Relaxed surfaces of Hf3C4Be2 (R-3m)

Miller indices refer to the conventional cell with roughly a = 3.2 Å, c = 32.0 Å. A slab's termination, or an adsorbate's site, needn't be the most stable one. Unless it was free, the lattice is the bulk crystal's, which may come from another functional.

A (10-17) slab (10 Be, 20 C and 15 Hf atoms), relaxed in r2SCAN:
45
Lattice="3.2354 0 0 -1.6177 12.4565 0 0 0 25.9997" pbc="T T F"
Be 0 5.136 7.84
C 1.618 6.045 8.059
Hf 0 7.684 8.144
C 1.618 9.327 8.135
C 0 0.152 8.29
Hf 0 10.948 8.263
Hf 1.618 1.773 8.454
C 0 3.469 8.53
Be 1.618 4.408 8.988
Be 1.618 6.513 9.93
C 0 7.504 10.369
Hf 1.618 9.184 10.452
C 0 10.807 10.486
Hf -1.618 12.455 10.607
C 1.618 1.64 10.667
Hf 0 3.287 10.809
C 1.618 4.945 10.906
Be 0 5.929 11.378
Be 0 7.994 12.269
C 1.618 8.976 12.738
Hf 0 10.66 12.809
C 1.618 12.292 12.888
Hf 1.618 1.471 13
C 0 3.106 13.111
Hf 1.618 4.738 13.191
C 0 6.422 13.262
Be 1.618 7.404 13.731
Be 1.618 9.468 14.622
C 0 10.452 15.093
Hf 1.618 12.11 15.191
C 1.618 1.301 15.332
Hf 0 2.943 15.393
C 1.618 4.59 15.514
Hf 0 6.214 15.548
C 1.618 7.893 15.631
Be 0 8.885 16.07
Be 0 10.99 17.012
Hf 1.618 1.168 17.546
C 1.618 11.929 17.469
C 0 2.789 17.709
Hf 1.618 4.449 17.737
C 0 6.071 17.864
Hf 1.618 7.714 17.855
C 0 9.353 17.941
Be 1.618 10.262 18.159

A (2 0 -2 17) slab (20 Be, 40 C and 30 Hf atoms), relaxed in r2SCAN:
90
Lattice="3.2354 0 0 -1.6177 26.4911 0 0 0 25.5019" pbc="T T F"
Hf 1.618 1.543 7.618
C 0.001 3.154 7.613
C 1.618 26.363 7.607
Hf 0 24.758 7.728
Be 0 18.939 7.847
C 1.618 23.113 7.755
Hf 0 21.502 7.91
Be 1.618 4.069 7.965
C 1.618 19.859 7.984
C 0 17.351 8.694
C 0 14.039 8.764
Hf 1.618 15.666 8.779
Be 1.618 6.627 8.932
C 0 10.777 8.899
Hf 1.617 12.401 8.887
Hf 1.618 9.163 9.039
C 0 7.513 9.088
Be 1.618 18.329 9.065
C 1.618 4.981 9.66
Hf 0.001 3.252 9.84
Be 1.618 20.502 9.801
C 1.618 1.611 9.857
Hf 1.618 26.467 9.927
C 0 24.82 9.96
Be 0 5.955 10.132
C 0 21.529 10.145
Hf 1.618 23.203 10.076
Be 0 8.128 10.912
C 1.617 19.039 10.923
C 1.617 15.732 10.993
Hf 0 17.383 10.987
C 1.617 12.444 11.12
Hf 0 14.1 11.088
Hf 0 10.835 11.215
C 1.618 9.142 11.272
Be 0 20.06 11.3
C 0 6.616 11.993
Be 0 22.191 11.995
C 0 3.317 12.128
Hf 1.618 4.946 12.062
C 0 0.026 12.219
Hf 1.618 1.668 12.166
Hf 0 24.891 12.283
Be 1.618 7.649 12.383
C 1.618 23.209 12.372
Be 1.618 9.795 13.119
C 0 20.726 13.13
Hf 1.617 19.044 13.219
Hf 1.617 15.776 13.336
C 0 17.418 13.283
Hf 1.617 12.498 13.44
C 0 14.127 13.374
C 0 10.828 13.509
Be 1.618 21.744 13.507
C 1.618 8.301 14.23
Be 1.618 23.874 14.201
Hf 0 6.609 14.287
Hf 0 3.343 14.414
C 1.618 5 14.382
Hf 0 0.061 14.515
C 1.618 1.712 14.509
Be 0 9.316 14.589
C 0 24.896 14.579
Be 0 11.489 15.369
Hf 0 20.731 15.426
C 1.618 22.406 15.357
C 1.617 19.115 15.542
C 1.617 15.833 15.645
Hf 0 17.468 15.575
Hf -0.001 14.192 15.662
Be 0 23.433 15.701
C 1.617 12.463 15.841
C 0 9.931 16.414
Be 0 25.606 16.437
Hf 1.618 8.281 16.463
Hf 1.618 5.043 16.615
C 0 6.667 16.603
Be 1.618 10.817 16.57
Hf 1.618 1.778 16.723
C 0 3.405 16.738
C 0 0.093 16.808
Be 1.617 13.375 17.537
C 0 24.076 17.518
Hf 1.618 22.433 17.592
C 0 20.822 17.747
Be 1.618 24.996 17.655
Hf 1.617 19.177 17.774
C -0.001 14.289 17.888
Hf 1.617 15.901 17.884
C -0.001 17.572 17.895

A (0001) slab (2 Be, 4 C and 3 Hf atoms), relaxed in r2SCAN:
9
Lattice="3.2354 0 0 -1.6177 2.8019 0 0 0 24.3362" pbc="T T F"
Be 0 0 7.627
C 0 1.868 8.068
Hf 1.618 0.934 9.465
C 0 0 10.815
Hf 0 1.868 12.168
C 1.618 0.934 13.521
Hf 0 0 14.872
C 0 1.868 16.268
Be 1.618 0.934 16.709

A (1 0 -1 10) slab (10 Be, 20 C and 15 Hf atoms), relaxed in r2SCAN:
45
Lattice="3.2354 0 0 0 14.1298 0 0 0 24.6031" pbc="T T F"
C 0 2.977 7.638
Hf 1.618 1.371 7.772
Be 1.618 3.913 7.915
C 0 13.844 7.901
Hf 1.618 12.259 8.145
C 0 10.63 8.295
Hf 1.618 9.051 8.562
Be 1.618 6.52 8.668
C 0 7.408 8.749
C 1.618 4.946 9.536
Hf 0 3.244 9.853
Be 0 5.953 9.924
C 1.618 1.614 10
Hf 0 14.127 10.2
C 1.618 12.484 10.372
Be 0 8.175 10.517
Hf 0 10.89 10.596
C 1.618 9.213 10.792
C 0 6.765 11.721
Hf 1.618 5.107 11.93
Be 1.618 7.821 12.024
C 0 3.493 12.118
Hf 1.618 1.852 12.302
C 0 0.211 12.485
Be 1.618 10.013 12.58
Hf 1.618 12.727 12.673
C 0 11.069 12.882
C 1.618 8.621 13.812
Hf 0 6.944 14.007
Be 0 9.659 14.086
C 1.618 5.35 14.231
Hf 0 3.707 14.403
C 1.618 2.09 14.603
Be 0 11.881 14.68
Hf 0 0.46 14.751
C 1.618 12.887 15.067
C 0 10.426 15.854
Be 1.618 11.314 15.935
Hf 1.618 8.783 16.041
C 0 7.204 16.308
Hf 1.618 5.575 16.458
C 0 3.99 16.702
Be 1.618 13.921 16.688
Hf 1.618 2.333 16.831
C 0 0.727 16.965
